Relaxed structures: P6/mmm YSi2(10-11) on Pnna GeAsSe(001)

5 cells of YSi2(10-11) on 2 of GeAsSe(001), with [10-1-2] along [100]; the film is strained by +0.2% and −4.1% in the plane and +1.6% along its normal. The learned potential PET-MAD placed the film on the substrate, for up to three pairs of terminations. DFT then relaxed up to 6 Å on each side of the interface, with the rest of the substrate held and the rest of the film rigid, and the same atoms of each slab alone.

The interface (32 As, 32 Ge, 32 Se, 50 Si and 25 Y atoms), relaxed in r2SCAN+rVV10:
171
Lattice="-10.1823 0 0 -5.0911 -10.1889 0 0 0 50.4" pbc="T T F"
Se -10.534 -8.606 7.54
Se -5.443 -8.606 7.54
Se -7.282 -1.58 7.538
Se -2.191 -1.58 7.538
As -13.125 -5.957 7.816
As -8.034 -5.957 7.816
As -9.78 -4.224 7.815
As -4.689 -4.224 7.815
Ge -6.359 0 9.022
Ge -1.268 0 9.022
Ge -9.152 -7.633 9.214
Ge -4.061 -7.633 9.214
Ge -8.661 -2.549 9.216
Ge -3.57 -2.549 9.216
Ge -11.453 -5.093 9.419
Ge -6.362 -5.093 9.419
As -13.128 -9.309 10.615
As -8.037 -9.309 10.615
As -9.777 -0.874 10.62
As -4.686 -0.874 10.62
Se -10.555 -6.698 10.894
Se -5.464 -6.698 10.894
Se -7.257 -3.491 10.894
Se -2.166 -3.491 10.894
Se -13.093 -6.687 13.517
Se -8.002 -6.687 13.517
Se -9.818 -3.502 13.517
Se -4.726 -3.502 13.517
As -10.582 -9.316 13.752
As -5.491 -9.316 13.752
As -7.237 -0.873 13.752
As -2.146 -0.873 13.752
Ge -8.909 -5.094 15.003
Ge -3.818 -5.094 15.003
Ge -11.678 -7.642 15.178
Ge -6.587 -7.642 15.178
Ge -11.232 -2.547 15.178
Ge -6.141 -2.547 15.178
Ge -8.909 0 15.354
Ge -3.818 0 15.354
As -10.582 -5.967 16.605
As -5.491 -5.967 16.605
As -7.237 -4.222 16.605
As -2.146 -4.222 16.605
Se -13.093 -8.597 16.84
Se -8.002 -8.597 16.84
Se -9.818 -1.592 16.84
Se -4.726 -1.592 16.84
Se -10.547 -8.597 19.439
Se -5.456 -8.597 19.439
Se -7.272 -1.592 19.439
Se -2.181 -1.592 19.439
As -13.128 -5.967 19.674
As -8.037 -5.967 19.674
As -9.783 -4.222 19.674
As -4.691 -4.222 19.674
Ge -6.364 0 20.925
Ge -1.273 0 20.925
Ge -9.133 -7.642 21.1
Ge -4.041 -7.642 21.1
Ge -8.687 -2.547 21.1
Ge -3.595 -2.547 21.1
Ge -11.455 -5.094 21.276
Ge -6.364 -5.094 21.276
As -13.128 -9.316 22.527
As -8.037 -9.316 22.527
As -9.783 -0.873 22.527
As -4.691 -0.873 22.527
Se -10.547 -6.687 22.762
Se -5.456 -6.687 22.762
Se -7.272 -3.502 22.762
Se -2.181 -3.502 22.762
Se -9.836 -3.576 25.249
Se -8.018 -6.657 25.327
Se -4.769 -3.449 25.307
Se -13.102 -6.785 25.385
As -5.453 -9.268 25.539
As -2.115 -0.804 25.51
As -10.587 -9.267 25.575
As -7.198 -0.848 25.585
Ge -3.806 -5.065 26.729
Ge -8.945 -5.086 26.84
Ge -11.231 -2.553 26.871
Ge -6.56 -7.592 26.953
Ge -6.119 -2.518 27.042
Ge -14 -10.179 27.138
Ge -8.88 -10.153 27.122
Ge -11.656 -7.641 27.101
As -5.439 -5.936 28.364
As -2.213 -4.144 28.354
As -10.633 -5.863 28.522
As -7.218 -4.234 28.454
Se -9.763 -1.692 28.538
Se -8.071 -8.438 28.616
Se -4.692 -1.512 28.699
Se -13.102 -8.697 28.771
Si -5.629 -6.227 31.239
Si -10.686 -4.132 31.232
Si -0.515 -0.092 31.216
Si -10.704 -8.197 31.258
Si -5.661 -2.126 31.343
Y -7.716 -8.257 31.804
Y -7.704 -4.138 31.818
Y -12.803 -6.2 31.924
Y -2.628 -2.136 31.883
Y -7.715 -0.034 31.853
Si -9.823 -6.171 32.04
Si -4.75 -4.183 31.987
Si -4.753 -0.062 32.02
Si -4.773 -8.239 32.053
Si -9.839 -2.096 32.083
Si -13.573 -8.233 33.98
Si -8.455 -6.208 33.962
Si -3.406 -4.17 33.97
Si -8.454 -2.116 33.986
Si -3.39 -0.109 33.961
Y -10.616 -8.237 34.428
Y -10.616 -4.164 34.438
Y -0.436 -0.096 34.444
Y -5.527 -6.212 34.459
Y -5.523 -2.141 34.461
Si -7.68 -8.254 34.806
Si -12.773 -6.195 34.831
Si -7.681 -4.165 34.81
Si -2.587 -2.136 34.827
Si -7.674 -0.069 34.813
Si -6.205 -8.292 36.612
Si -11.297 -6.254 36.612
Si -6.205 -4.216 36.612
Si -1.114 -2.178 36.612
Si -6.205 -0.141 36.612
Y -13.469 -8.291 37.056
Y -8.377 -6.253 37.056
Y -3.286 -4.216 37.056
Y -8.377 -2.178 37.056
Y -3.286 -0.14 37.056
Si -10.546 -8.291 37.494
Si -5.455 -6.253 37.494
Si -10.546 -4.215 37.494
Si -5.455 -2.178 37.494
Si -0.363 -0.14 37.494
Si -9.027 -8.295 39.261
Si -3.936 -6.257 39.261
Si -9.027 -4.219 39.261
Si -3.936 -2.181 39.261
Si -9.027 -0.144 39.261
Y -6.112 -8.293 39.694
Y -11.203 -6.255 39.694
Y -6.112 -4.217 39.694
Y -11.203 -2.18 39.694
Y -6.112 -0.142 39.694
Si -13.331 -8.295 40.106
Si -8.24 -6.258 40.106
Si -3.149 -4.22 40.106
Si -8.24 -2.182 40.106
Si -3.149 -0.144 40.106
Si -12.008 -8.3 42.076
Si -6.917 -6.262 42.076
Si -12.008 -4.224 42.076
Si -6.917 -2.187 42.076
Si -1.825 -0.149 42.076
Y -9.07 -8.296 42.194
Y -3.979 -6.258 42.194
Y -9.07 -4.221 42.194
Y -3.979 -2.183 42.194
Y -9.07 -0.145 42.194
Si -6.079 -8.299 42.934
Si -11.17 -6.261 42.934
Si -6.079 -4.223 42.934
Si -11.17 -2.185 42.934
Si -6.079 -0.148 42.934

The strained slab of P6/mmm YSi2(10-11) alone (50 Si and 25 Y atoms), relaxed in r2SCAN+rVV10:
75
Lattice="-10.1823 0 0 -5.0911 -10.1889 0 0 0 25.6" pbc="T T F"
Si -10.73 -8.203 6.96
Si -5.638 -6.166 6.961
Si -10.729 -4.128 6.961
Si -5.638 -2.09 6.961
Si -0.547 -0.052 6.96
Y -7.705 -8.201 7.677
Si -4.729 -8.202 7.723
Y -12.796 -6.164 7.677
Si -9.82 -6.163 7.723
Y -7.705 -4.126 7.677
Si -4.729 -4.126 7.723
Si -9.82 -2.089 7.723
Y -2.614 -2.088 7.677
Y -7.705 -0.05 7.677
Si -4.729 -0.051 7.723
Si -13.618 -8.214 9.738
Si -8.526 -6.176 9.738
Si -3.435 -4.138 9.738
Si -8.526 -2.101 9.738
Si -3.435 -0.063 9.738
Y -10.646 -8.207 10.175
Y -5.555 -6.17 10.176
Y -10.646 -4.132 10.176
Y -5.555 -2.094 10.176
Y -0.464 -0.056 10.176
Si -7.701 -8.21 10.573
Si -12.792 -6.172 10.573
Si -7.701 -4.134 10.573
Si -2.61 -2.096 10.573
Si -7.701 -0.059 10.573
Si -6.22 -8.237 12.361
Si -11.312 -6.199 12.361
Si -6.22 -4.161 12.361
Si -1.129 -2.123 12.361
Si -6.22 -0.086 12.361
Y -13.484 -8.236 12.805
Y -8.392 -6.199 12.805
Y -3.301 -4.161 12.805
Y -8.392 -2.123 12.805
Y -3.301 -0.085 12.805
Si -10.561 -8.236 13.244
Si -5.47 -6.198 13.244
Si -10.561 -4.16 13.244
Si -5.47 -2.123 13.244
Si -0.378 -0.085 13.244
Si -9.042 -8.24 15.01
Si -3.951 -6.202 15.01
Si -9.042 -4.164 15.01
Si -3.951 -2.126 15.01
Si -9.042 -0.089 15.01
Y -6.127 -8.238 15.444
Y -11.218 -6.2 15.444
Y -6.127 -4.162 15.444
Y -11.218 -2.125 15.444
Y -6.127 -0.087 15.444
Si -13.346 -8.24 15.855
Si -8.255 -6.202 15.855
Si -3.164 -4.165 15.855
Si -8.255 -2.127 15.855
Si -3.164 -0.089 15.855
Si -12.023 -8.245 17.826
Si -6.931 -6.207 17.826
Si -12.023 -4.169 17.826
Si -6.931 -2.131 17.826
Si -1.84 -0.094 17.826
Y -9.085 -8.241 17.943
Y -3.994 -6.203 17.943
Y -9.085 -4.166 17.943
Y -3.994 -2.128 17.943
Y -9.085 -0.09 17.943
Si -6.093 -8.244 18.683
Si -11.185 -6.206 18.683
Si -6.093 -4.168 18.683
Si -11.185 -2.13 18.683
Si -6.093 -0.093 18.683
